Relaxed structures from a DFT study of these cases:
- an O vacancy near the interface of amorphous Al2O3 on amorphous InGa3Zn2O8
- an O vacancy with added H near the interface of amorphous Al2O3 on amorphous InGa3Zn2O8

They can include metastable forms and reference structures, such as a clean host or a free molecule. Learned potentials proposed many of the starting structures, and made any amorphous part.

A periodic cell (Al52Ga30HIn10O157Zn20, charge +3), relaxed in r2SCAN:
270
Lattice="11 0 0 0 11 0 0 0 25.3497" pbc="T T T"
Ga 8.361 3.868 0.219
O 7.878 9.38 0.227
O 0.284 9.897 0.287
In 2.519 3.896 0.425
Zn 7.564 0.325 0.736
Zn 3.603 0.679 0.703
O 5.593 7.152 0.663
Ga 9.591 9.092 0.938
Ga 5.541 5.206 0.979
Ga 3.414 7.315 1.033
O 5.803 3.2 1.221
O 3.681 5.448 1.195
O 8.928 5.439 1.173
O 1.511 7.723 1.22
In 10.979 6.184 1.26
O 9.013 2.826 1.612
O 2.989 2.297 1.683
Zn 10.962 2.863 1.708
O 3.299 10.097 1.739
O 0.367 0.979 1.771
Zn 1.443 9.723 1.907
O 8.987 10.556 2.144
O 6.274 0.365 2.205
O 9.858 7.786 2.331
O 0.766 4.477 2.356
Ga 6.046 2.109 2.643
O 6.007 5.527 2.812
Zn 8.292 6.414 2.775
O 3.94 7.81 2.794
O 7.237 8.014 3.031
Ga 10.284 0.388 3.172
Zn 8.716 3.696 3.265
Ga 5.623 7.296 3.368
Ga 2.827 2.039 3.465
Ga 3.865 9.882 3.458
In 7.298 10.019 3.478
O 0.381 9.84 3.6
O 7.293 2.501 3.945
O 4.648 2.566 3.877
Zn 4.759 4.588 3.899
O 0.947 6.729 3.897
Ga 10.706 8.089 3.954
O 2.886 0.371 4.132
Ga 1.259 4.838 4.102
O 10.014 1.885 4.279
O 8.726 5.258 4.31
Zn 2.774 7.172 4.334
O 5.431 9.76 4.401
O 1.774 2.995 4.593
O 3.134 5.259 4.76
O 8.665 10.716 4.926
O 2.97 8.938 5.045
Zn 1.614 10.381 5.11
Ga 8.304 1.556 5.211
O 5.213 7.252 5.205
Ga 5.462 2.475 5.588
O 5.875 4.289 5.634
O 10.014 8.019 5.62
O 0.501 4.716 5.849
Zn 10.707 2.905 5.862
Ga 4.636 8.89 5.993
O 6.646 1.18 6.119
In 7.794 4.966 6.197
Zn 4.747 5.88 6.386
O 8.758 2.888 6.516
In 2.423 3.884 6.567
Zn 10.727 6.364 6.561
In 9.111 9.603 6.685
O 0.563 10.337 6.661
O 4.027 2.472 6.763
O 4.531 10.478 7.004
O 7.065 9.193 7.175
O 0.939 2.483 7.444
O 1.362 7.061 7.392
Ga 6.31 10.846 7.401
O 9.15 5.806 7.474
O 6.27 6.056 7.623
Ga 0.896 8.768 7.685
Zn 1.497 0.611 7.757
O 3.654 5.131 7.78
O 4.203 8.064 7.797
O 8.827 0.249 8.118
O 10.16 8.812 8.366
Ga 4.431 1.933 8.469
In 8.022 2.224 8.501
O 6.114 1.198 8.716
Zn 2.852 6.764 8.706
Ga 3.849 9.822 8.687
In 6.171 7.882 8.754
O 3.126 0.756 8.896
O 7.098 4.06 8.943
Ga 5.391 4.861 8.93
O 2.02 9.528 8.881
Ga 0.325 2.745 9.209
Zn 8.822 5.079 9.205
O 9.618 3.257 9.565
O 5.482 9.742 9.626
O 0.239 0.895 9.689
O 4.482 3.322 9.679
Ga 9.566 0.018 9.842
O 1.551 3.97 9.829
Ga 9.541 7.971 9.817
O 4.897 6.329 10.002
O 7.786 7.505 9.961
Zn 1.882 0.04 10.356
O 10.005 6.276 10.416
Zn 6.296 0.261 10.591
O 8.189 1.08 10.583
O 2.065 6.929 10.596
Ga 3.027 3.331 10.792
O 9.838 9.499 10.944
In 0.726 5.4 11.224
O 2.997 9.808 11.289
O 2.43 1.734 11.485
Zn 8.189 6.425 11.546
In 9.084 2.641 11.815
Ga 4.401 6.272 11.764
Ga 2.21 8.294 11.86
O 8.049 4.532 12.004
O 3.372 4.68 12.026
O 5.333 1.019 12.088
O 10.905 3.601 12.141
Zn 3.706 0.143 12.509
O 6.131 6.468 12.582
O 10.339 1.032 12.773
Ga 1.095 1.507 12.789
Ga 9.884 9.125 12.787
O 3.57 7.487 12.916
O 8.511 7.822 12.921
O 0.649 8.335 12.976
Al 6.883 4.925 13.216
O 0.67 5.669 13.327
Ga 6.226 1.907 13.409
O 2.004 0.033 13.494
O 5.685 3.676 13.463
O 8.044 1.905 13.562
Ga 6.792 8.144 13.605
Zn 3.759 3.975 13.759
O 6.546 9.928 13.767
Al 0.233 4.068 13.893
O 1.519 2.818 13.98
Al 0.707 7.098 14.292
O 9.709 9.994 14.385
Ga 9.411 0.898 14.509
H 9.702 4.014 14.58
O 7.421 5.622 14.758
Al 3.754 7.485 14.753
O 4.173 5.668 14.996
O 5.565 1.378 15.109
O 5.727 7.588 15.094
O 3.379 9.263 15.089
Al 2.022 10.445 15.127
O 2.108 6.843 15.279
O 10.309 7.277 15.316
Al 6.495 10.816 15.272
O 3.298 3.413 15.602
O 10.582 1.942 15.736
Al 5.801 5.789 15.73
Al 8.729 6.497 15.7
Al 1.551 2.495 15.8
O 0.845 4.288 15.819
O 8.1 0.29 15.91
Al 2.544 5.162 15.879
Al 9.94 9.001 15.904
O 2.326 0.918 16.047
O 8.242 8.226 16.028
O 0.681 9.644 16.029
Al 4.832 2.67 16.183
Al 9.894 3.523 16.388
O 5.857 4.108 16.487
O 5.756 9.812 16.507
Al 6.595 8.227 16.745
Al 4.098 9.332 16.718
O 9.051 5.127 16.796
O 8.201 2.813 16.916
O 4.172 7.627 17.076
O 6.775 6.375 17.165
Al 7.419 4.353 17.313
Al 8.064 1.158 17.455
O 2.647 5.304 17.622
O 4.395 1.913 17.671
O 2.958 10.16 17.658
O 1.624 2.557 17.764
Al 1.19 9.604 17.764
Al 2.769 0.995 17.92
O 10.275 9.094 18.127
O 10.405 3.45 18.194
Al 2.962 6.975 18.171
O 1.488 7.936 18.236
O 6.638 0.608 18.339
Al 1.316 4.309 18.384
O 9.468 0.791 18.479
O 6.956 8.537 18.461
O 1.001 0.2 18.591
Al 0.022 1.788 18.57
O 0.22 5.69 18.628
Al 7.351 6.821 18.907
Al 10.845 7.415 18.936
O 7.633 4.739 19.039
Al 9.558 5.011 18.994
O 9.099 6.824 19.05
Al 5.229 1.548 19.218
Al 6.487 10.066 19.369
Al 9.554 10.227 19.361
O 3.486 0.922 19.68
O 4.855 9.325 19.708
O 3.571 6.778 19.796
O 6.053 2.9 20.143
O 2.005 4.215 20.091
O 6.075 6.417 20.076
O 0.575 1.888 20.27
O 8.052 10.051 20.25
Al 1.105 0.131 20.486
Al 6.252 4.679 20.521
O 5.8 0.446 20.63
O 2.228 9.72 20.613
O 9.873 4.664 20.709
O 0.274 7.465 20.68
Al 4.999 7.782 20.652
Al 3.904 10.48 20.699
Al 3.047 5.473 20.831
O 10.553 10.299 20.782
Al 1.418 3.004 21.279
O 4.475 4.605 21.423
Al 6.66 1.795 21.496
Al 0.125 5.782 21.573
Al 1.83 8.158 21.56
O 6.364 8.527 21.65
O 1.885 6.262 21.901
O 3.697 8.152 21.916
Al 7.714 9.565 21.925
O 8.339 2.326 21.979
O 7.276 4.868 22.032
Al 8.937 4.16 22.157
O 1.119 0.389 22.282
O 2.796 2.425 22.275
O 0.55 3.998 22.414
O 4.02 10.904 22.511
Al 10.728 10.178 22.611
Al 4.23 3.376 22.684
O 9.203 9.053 22.738
O 9.875 6.027 22.793
O 7.198 0.094 22.862
O 5.714 2.433 22.862
Al 2.585 0.802 23.069
O 0.914 8.816 23.05
O 5.102 6.401 23.429
Al 8.541 1.354 23.48
Al 6.686 5.757 23.455
Al 4.297 7.928 23.531
Al 9.344 7.471 23.57
Al 5.476 10.821 23.561
O 10.045 0.478 23.883
O 9.334 3.743 23.939
Al 0.098 3.972 24.086
O 7.671 7.109 24.056
O 5.488 9.145 24.149
O 4.123 3.505 24.44
O 2.166 0.544 24.722
O 2.963 8.007 24.667
Al 5.768 2.604 24.787
O 6.7 4.568 24.824
Al 1.133 8.387 24.806
O 5.181 0.874 24.936
O 7.596 1.92 24.886
O 0.972 5.176 25.015
O 10.35 7.695 25.013
O 0.58 2.602 25.095
Al 6.678 8.198 25.084
Al 0.454 0.754 25.247

A periodic cell (Al52Ga30HIn10O157Zn20, charge +3), relaxed in r2SCAN:
270
Lattice="11 0 0 0 11 0 0 0 25.3497" pbc="T T T"
O 7.908 9.399 0.203
Ga 8.316 3.909 0.267
O 0.323 9.911 0.294
In 2.552 3.864 0.399
O 5.522 7.113 0.392
Zn 7.601 0.351 0.678
Zn 3.697 0.651 0.709
Ga 5.553 5.222 0.921
Ga 9.615 9.104 0.939
Ga 3.435 7.288 1.01
O 8.924 5.486 1.094
O 5.921 3.237 1.174
O 3.695 5.418 1.17
O 1.537 7.722 1.225
In 10.99 6.19 1.297
O 9.001 2.841 1.627
O 3.084 2.289 1.656
Zn 10.938 2.87 1.722
O 3.326 10.073 1.715
O 0.419 1.002 1.793
Zn 1.474 9.696 1.924
O 6.281 0.378 2.132
O 9.011 10.58 2.117
O 0.767 4.465 2.345
O 9.85 7.795 2.329
Ga 6.051 2.115 2.603
O 6.018 5.549 2.744
Zn 8.276 6.402 2.735
O 3.978 7.781 2.746
O 7.208 8.031 2.892
Ga 10.309 0.387 3.161
Zn 8.696 3.674 3.306
Ga 2.835 2.02 3.431
Ga 5.642 7.297 3.381
Ga 3.882 9.872 3.434
In 7.292 10.022 3.403
O 0.377 9.828 3.596
O 4.656 2.562 3.838
Zn 4.766 4.597 3.846
O 7.271 2.453 3.944
O 0.926 6.719 3.856
Ga 10.691 8.076 3.959
O 2.893 0.353 4.104
Ga 1.265 4.818 4.081
O 9.989 1.857 4.283
O 8.681 5.266 4.301
Zn 2.77 7.147 4.257
O 5.449 9.758 4.374
O 1.77 2.956 4.558
O 3.115 5.24 4.67
O 8.611 10.682 4.913
O 2.979 8.907 4.978
Zn 1.635 10.351 5.094
Ga 8.282 1.521 5.212
O 5.244 7.224 5.185
Ga 5.455 2.47 5.556
O 5.867 4.277 5.585
O 9.962 7.973 5.606
Zn 10.655 2.912 5.844
O 0.487 4.686 5.809
Ga 4.635 8.849 5.948
O 6.631 1.193 6.166
In 7.761 5.014 6.206
Zn 4.736 5.838 6.364
O 8.72 2.876 6.503
In 2.398 3.828 6.511
Zn 10.675 6.301 6.564
In 9.018 9.537 6.644
O 0.551 10.288 6.628
O 4.013 2.424 6.734
O 4.465 10.449 6.964
O 6.972 9.148 7.137
O 0.88 2.441 7.412
O 1.296 7.021 7.386
Ga 6.241 10.814 7.373
O 9.129 5.751 7.537
O 6.251 5.978 7.641
Zn 1.464 0.589 7.681
O 3.601 5.048 7.731
O 4.141 8.02 7.714
Ga 0.829 8.723 7.663
O 8.722 0.197 8.078
O 10.078 8.789 8.339
In 7.915 2.177 8.429
Ga 4.35 1.889 8.454
Zn 2.806 6.677 8.633
Ga 3.774 9.755 8.618
O 6.02 1.126 8.731
In 6.08 7.813 8.692
O 3.03 0.716 8.879
Ga 5.324 4.79 8.889
O 1.965 9.441 8.88
O 6.995 3.939 9.08
Ga 0.234 2.666 9.16
Zn 8.676 5.014 9.246
O 9.524 3.158 9.547
O 5.363 9.652 9.612
O 0.133 0.826 9.664
O 4.365 3.251 9.697
Ga 9.462 7.84 9.736
O 1.457 3.878 9.814
Ga 9.475 10.913 9.781
O 4.745 6.282 9.903
O 7.683 7.511 9.949
Zn 1.759 10.962 10.295
O 9.881 6.199 10.439
O 1.963 6.818 10.54
Zn 6.188 0.168 10.556
O 8.096 0.925 10.599
Ga 2.903 3.225 10.803
O 9.816 9.383 10.872
In 0.611 5.322 11.161
O 2.837 9.772 11.302
O 2.309 1.65 11.578
Zn 7.759 6.508 11.583
In 8.989 2.571 11.679
Ga 4.331 6.135 11.668
Ga 2.149 8.19 11.749
O 3.227 4.595 12.04
O 10.925 3.384 12.053
O 8.166 4.496 12.068
O 5.262 0.779 12.175
O 5.991 6.044 12.446
Zn 3.524 0.11 12.492
Ga 9.898 8.94 12.66
O 10.133 0.922 12.753
Ga 0.918 1.376 12.848
O 3.543 7.428 12.792
O 8.316 7.92 12.933
O 0.602 8.164 12.899
Al 6.886 4.733 13.2
O 0.522 5.529 13.34
Ga 6.098 1.683 13.505
O 7.922 1.995 13.549
O 5.678 3.506 13.517
O 1.87 10.946 13.563
Al 0.148 3.891 13.723
Zn 3.883 4.092 13.739
Ga 8.809 0.437 14.116
O 1.259 2.621 14.198
Ga 7.173 8.669 14.177
O 6.997 10.489 14.215
Al 0.648 6.992 14.253
O 9.715 9.81 14.273
H 8.941 3.13 14.503
Al 3.78 7.52 14.563
O 7.435 5.589 14.72
O 9.766 3.587 14.782
O 4.224 5.755 15.008
O 5.753 7.706 15.01
O 3.374 9.232 15.096
O 2.112 6.839 15.177
Al 2.02 10.456 15.212
O 5.544 1.468 15.289
O 10.262 7.306 15.293
O 3.36 3.526 15.589
Al 5.871 5.844 15.663
Al 8.653 6.571 15.678
Al 1.831 2.625 15.904
Al 2.608 5.282 15.937
O 8.133 8.331 15.938
Al 9.982 9.037 15.874
Al 6.601 0.213 16.014
O 8.457 0.418 16.033
O 2.31 0.961 16.099
O 0.895 4.289 16.055
O 0.652 9.695 16.095
Al 4.879 2.778 16.3
Al 10.077 3.929 16.544
O 5.922 4.182 16.519
O 5.749 9.818 16.607
Al 4.097 9.317 16.719
O 8.449 3.022 16.896
O 9.114 5.364 16.857
Al 6.426 8.194 16.924
O 6.855 6.405 17.114
O 4.388 7.668 17.229
Al 7.498 4.464 17.313
Al 8.327 1.416 17.502
O 2.939 10.164 17.6
O 4.307 2.03 17.747
O 2.768 5.396 17.674
O 6.661 1.009 17.778
O 1.683 2.598 17.831
Al 1.206 9.61 17.849
Al 2.801 0.973 18.017
O 10.366 9.119 18.233
O 10.491 3.511 18.273
Al 3.123 7.043 18.331
O 1.595 7.941 18.269
Al 1.407 4.407 18.425
O 1.054 0.255 18.64
O 9.583 0.915 18.594
O 0.259 5.744 18.59
O 7.011 8.475 18.551
Al 0.132 1.876 18.709
O 7.731 4.787 19.041
Al 7.429 6.786 19.01
Al 10.928 7.441 19.037
Al 5.348 1.493 19.135
Al 9.63 5.098 19.105
O 9.164 6.873 19.189
Al 9.643 10.293 19.41
O 3.603 0.759 19.692
O 4.788 9.138 19.755
Al 6.491 9.653 19.827
O 3.603 6.759 19.976
O 6.158 2.848 20.114
O 2.017 4.27 20.15
O 6.109 6.358 20.101
O 6.102 0.394 20.348
O 8.19 10.036 20.253
O 0.657 1.913 20.373
Al 6.262 4.611 20.545
O 2.101 9.648 20.53
Al 1.135 0.147 20.552
Al 3.79 10.226 20.723
O 9.991 4.688 20.764
O 0.343 7.417 20.761
Al 5.05 7.639 20.926
O 10.569 10.398 20.87
Al 3.085 5.452 20.978
Al 1.482 3.048 21.347
O 4.522 4.506 21.4
O 6.517 8.688 21.443
Al 6.814 1.682 21.463
Al 1.831 8.138 21.619
Al 0.229 5.794 21.686
O 8.452 2.381 21.929
O 7.328 4.878 22.013
O 3.663 8.437 21.962
Al 7.878 9.646 21.967
O 1.984 6.263 22.082
Al 8.986 4.218 22.16
O 1.231 0.348 22.326
O 2.842 2.417 22.29
O 4.124 10.979 22.417
O 0.625 4.021 22.487
Al 4.317 3.289 22.647
Al 10.795 10.215 22.682
O 7.223 0.152 22.75
O 5.801 2.371 22.802
O 5.21 6.665 22.808
O 9.293 9.072 22.817
O 9.899 5.96 22.885
Al 2.69 0.799 23.084
O 0.94 8.822 23.093
Al 6.655 5.844 23.349
Al 4.313 8.007 23.535
Al 5.556 10.887 23.492
Al 8.809 1.709 23.55
Al 9.375 7.458 23.605
O 10.146 0.574 23.914
O 9.377 3.589 23.94
O 7.665 7.162 23.981
Al 0.131 3.994 24.139
O 5.538 9.208 24.091
O 4.197 3.521 24.392
O 2.249 0.555 24.733
Al 5.83 2.613 24.74
O 6.684 4.636 24.719
O 2.983 7.969 24.656
Al 1.157 8.378 24.83
O 5.229 0.896 24.895
O 7.632 1.965 24.865
O 0.993 5.202 25.047
O 10.375 7.701 25.038
Al 6.698 8.242 25.045
O 0.66 2.624 25.125
Al 0.547 0.768 25.281

A periodic cell (Al52Ga30HIn10O157Zn20, charge +3), relaxed in r2SCAN:
270
Lattice="11 0 0 0 11 0 0 0 25.3497" pbc="T T T"
O 7.882 9.42 0.217
Ga 8.359 3.93 0.258
O 0.287 9.929 0.291
In 2.514 3.923 0.486
O 5.574 7.208 0.623
Zn 7.587 0.369 0.745
Zn 3.61 0.69 0.703
Ga 9.593 9.115 0.937
Ga 5.543 5.255 0.98
Ga 3.465 7.373 0.988
O 5.823 3.224 1.226
O 3.69 5.495 1.17
O 8.963 5.487 1.16
O 1.54 7.754 1.188
In 0.004 6.22 1.284
O 8.965 2.843 1.641
O 3.013 2.3 1.694
Zn 10.909 2.879 1.732
O 3.306 10.1 1.722
O 0.37 1.003 1.794
Zn 1.451 9.72 1.911
O 8.989 10.578 2.147
O 6.274 0.381 2.196
O 0.807 4.463 2.33
O 9.87 7.82 2.333
Ga 6.038 2.122 2.644
O 6.019 5.544 2.802
Zn 8.303 6.424 2.765
O 3.961 7.829 2.777
O 7.255 8.026 3.048
Ga 10.29 0.393 3.181
Zn 8.672 3.706 3.302
Ga 5.639 7.311 3.373
Ga 3.876 9.867 3.44
Ga 2.831 2.021 3.474
In 7.291 10.032 3.467
O 0.381 9.845 3.609
O 0.933 6.722 3.848
O 4.646 2.575 3.881
Zn 4.781 4.61 3.915
O 7.266 2.482 3.983
Ga 10.71 8.091 3.967
O 2.9 0.349 4.135
Ga 1.268 4.819 4.081
O 10.001 1.877 4.297
O 8.718 5.276 4.33
Zn 2.782 7.143 4.268
O 5.433 9.758 4.406
O 1.756 2.953 4.598
O 3.105 5.233 4.691
O 8.651 10.703 4.939
O 2.958 8.896 5.031
Zn 1.629 10.344 5.106
Ga 8.312 1.55 5.235
O 5.21 7.218 5.191
Ga 5.49 2.478 5.575
O 5.891 4.29 5.646
O 10.069 8.027 5.663
Zn 10.704 2.927 5.847
O 0.515 4.717 5.825
Ga 4.617 8.836 5.969
O 6.658 1.181 6.158
In 7.805 5.014 6.225
Zn 4.796 5.874 6.439
O 8.757 2.901 6.537
In 2.446 3.876 6.519
Zn 10.735 6.33 6.578
O 4.039 2.434 6.747
In 9.108 9.584 6.685
O 0.612 10.312 6.692
O 4.53 10.416 7.003
O 7.09 9.152 7.232
O 0.935 2.487 7.44
Ga 6.306 10.802 7.366
O 9.162 5.833 7.536
O 1.288 7.035 7.529
Zn 1.554 0.649 7.661
O 6.319 5.998 7.695
Ga 0.886 8.763 7.738
O 3.639 5.079 7.779
O 4.217 8.001 7.777
O 8.828 0.245 8.065
Ga 4.419 1.883 8.452
In 7.984 2.169 8.485
O 10.151 8.933 8.492
O 6.08 1.111 8.725
Zn 2.86 6.707 8.683
Ga 3.859 9.737 8.673
In 6.185 7.81 8.781
O 3.101 0.702 8.856
Ga 5.41 4.801 8.938
O 2.056 9.398 8.962
O 7.08 3.948 9.095
Ga 0.297 2.682 9.188
Zn 8.773 5.014 9.188
O 9.604 3.209 9.603
O 0.202 0.836 9.682
O 4.447 3.263 9.68
O 5.443 9.63 9.681
Ga 9.542 7.9 9.833
Ga 9.558 10.897 9.784
O 1.476 3.919 9.88
O 4.872 6.265 9.997
O 7.784 7.477 10.083
Zn 1.851 10.986 10.291
O 8.179 0.968 10.539
O 10.034 6.228 10.483
Zn 6.284 0.173 10.568
O 2.18 6.82 10.733
Ga 2.987 3.276 10.766
O 9.742 9.405 11.036
In 0.726 5.312 11.325
O 2.949 9.818 11.32
O 2.389 1.682 11.471
Zn 8.275 6.344 11.59
In 9.06 2.588 11.704
Ga 4.199 6.281 11.689
Ga 2.195 8.306 11.869
O 5.265 0.951 12.037
O 3.236 4.646 12.029
O 8.047 4.492 12.065
O 10.906 3.45 12.264
Zn 3.623 0.155 12.51
O 6.042 6.477 12.54
O 10.305 0.929 12.698
Ga 1.049 1.484 12.769
O 3.571 7.534 12.945
Ga 9.892 9.086 12.854
O 0.631 8.266 12.951
Al 6.761 4.907 13.14
Ga 6.116 1.882 13.323
O 8.541 7.571 13.273
O 7.923 1.856 13.384
O 5.585 3.645 13.395
O 0.388 5.574 13.438
O 1.956 0.024 13.545
Ga 6.644 8.072 13.515
Zn 3.671 3.899 13.724
O 6.582 9.865 13.707
O 1.679 2.745 13.983
Al 0.278 3.877 14.009
Ga 9.254 0.908 14.302
Al 0.722 7.059 14.273
O 9.661 10.015 14.41
O 7.341 5.545 14.702
Al 3.771 7.538 14.764
O 4.177 5.693 14.959
O 5.535 1.332 15.066
O 10.175 2.622 15.055
Al 8.729 6.722 15.079
O 5.744 7.57 15.121
O 3.418 9.313 15.139
Al 2.039 10.481 15.187
Al 6.5 10.774 15.212
O 2.128 6.885 15.251
O 10.383 7.421 15.296
O 3.405 3.438 15.636
O 1.024 4.334 15.729
Al 5.799 5.769 15.702
O 8.07 0.417 15.846
Al 1.808 2.648 15.832
Al 2.629 5.247 15.868
O 8.247 8.219 16.006
Al 9.957 9.049 15.971
O 2.247 0.988 16.107
O 0.666 9.739 16.07
Al 4.855 2.59 16.193
O 9.356 5.265 16.238
Al 9.595 3.483 16.466
O 5.728 4.1 16.504
O 5.812 9.794 16.486
H 10.144 5.643 16.691
Al 6.633 8.196 16.76
Al 4.148 9.364 16.784
O 7.979 2.909 16.956
O 4.204 7.65 17.096
O 6.77 6.25 17.208
Al 7.961 1.172 17.462
Al 7.118 4.385 17.493
O 2.727 5.369 17.622
O 2.926 10.187 17.63
O 4.364 1.879 17.693
O 1.568 2.675 17.78
Al 1.184 9.625 17.797
Al 2.737 0.987 17.977
O 10.186 3.416 18.142
O 10.277 9.109 18.117
Al 3.007 7.035 18.213
O 1.486 7.93 18.21
O 9.477 0.832 18.343
O 6.593 0.579 18.354
Al 1.453 4.41 18.42
O 0.162 5.632 18.442
O 6.971 8.488 18.479
O 0.988 0.274 18.584
Al 10.995 1.864 18.612
Al 10.864 7.387 18.941
Al 7.38 6.801 18.953
O 7.723 4.738 19.074
Al 9.575 4.974 19.139
O 9.133 6.779 19.052
Al 5.205 1.499 19.26
Al 9.582 10.295 19.321
Al 6.467 9.976 19.508
O 4.76 9.337 19.567
O 3.436 0.901 19.72
O 3.565 6.799 19.843
O 6.056 2.906 20.128
O 1.987 4.325 20.143
O 6.064 6.377 20.075
O 8.107 10.195 20.204
O 0.568 1.973 20.278
Al 1.118 0.193 20.488
O 2.146 9.719 20.547
O 5.786 0.438 20.649
O 0.334 7.393 20.649
Al 5.016 7.826 20.606
Al 6.157 4.672 20.654
Al 3.845 10.385 20.722
O 9.967 4.638 20.783
O 10.557 10.381 20.755
Al 3.06 5.544 20.948
Al 1.416 3.065 21.317
O 6.426 8.704 21.338
O 4.451 4.572 21.438
Al 6.679 1.781 21.514
Al 1.82 8.182 21.552
Al 0.204 5.821 21.678
O 3.728 8.346 21.847
Al 7.756 9.649 21.872
O 8.349 2.383 21.979
O 1.954 6.334 22.05
O 7.277 4.9 22.061
Al 8.94 4.219 22.211
O 1.128 0.434 22.266
O 2.789 2.451 22.278
O 0.62 4.066 22.487
O 4.004 10.949 22.501
Al 10.73 10.229 22.599
Al 4.22 3.372 22.725
O 9.21 9.092 22.704
O 7.212 0.163 22.82
O 9.856 6.058 22.798
O 5.718 2.455 22.858
O 0.906 8.862 23.028
Al 2.584 0.834 23.079
O 5.105 6.475 23.225
Al 8.568 1.428 23.491
Al 6.651 5.819 23.466
Al 4.298 7.973 23.466
Al 5.477 10.869 23.531
Al 9.334 7.516 23.57
O 10.056 0.518 23.873
O 9.345 3.754 23.963
O 7.654 7.17 24.026
Al 0.108 3.991 24.141
O 5.525 9.178 24.054
O 4.12 3.512 24.467
O 2.977 8.062 24.619
O 2.162 0.569 24.724
Al 5.773 2.62 24.808
O 6.693 4.629 24.832
Al 1.142 8.424 24.791
O 5.184 0.891 24.924
O 7.594 1.953 24.884
O 0.978 5.206 25.041
O 10.354 7.739 24.999
O 0.576 2.617 25.129
Al 6.669 8.255 25.066
Al 0.464 0.777 25.274
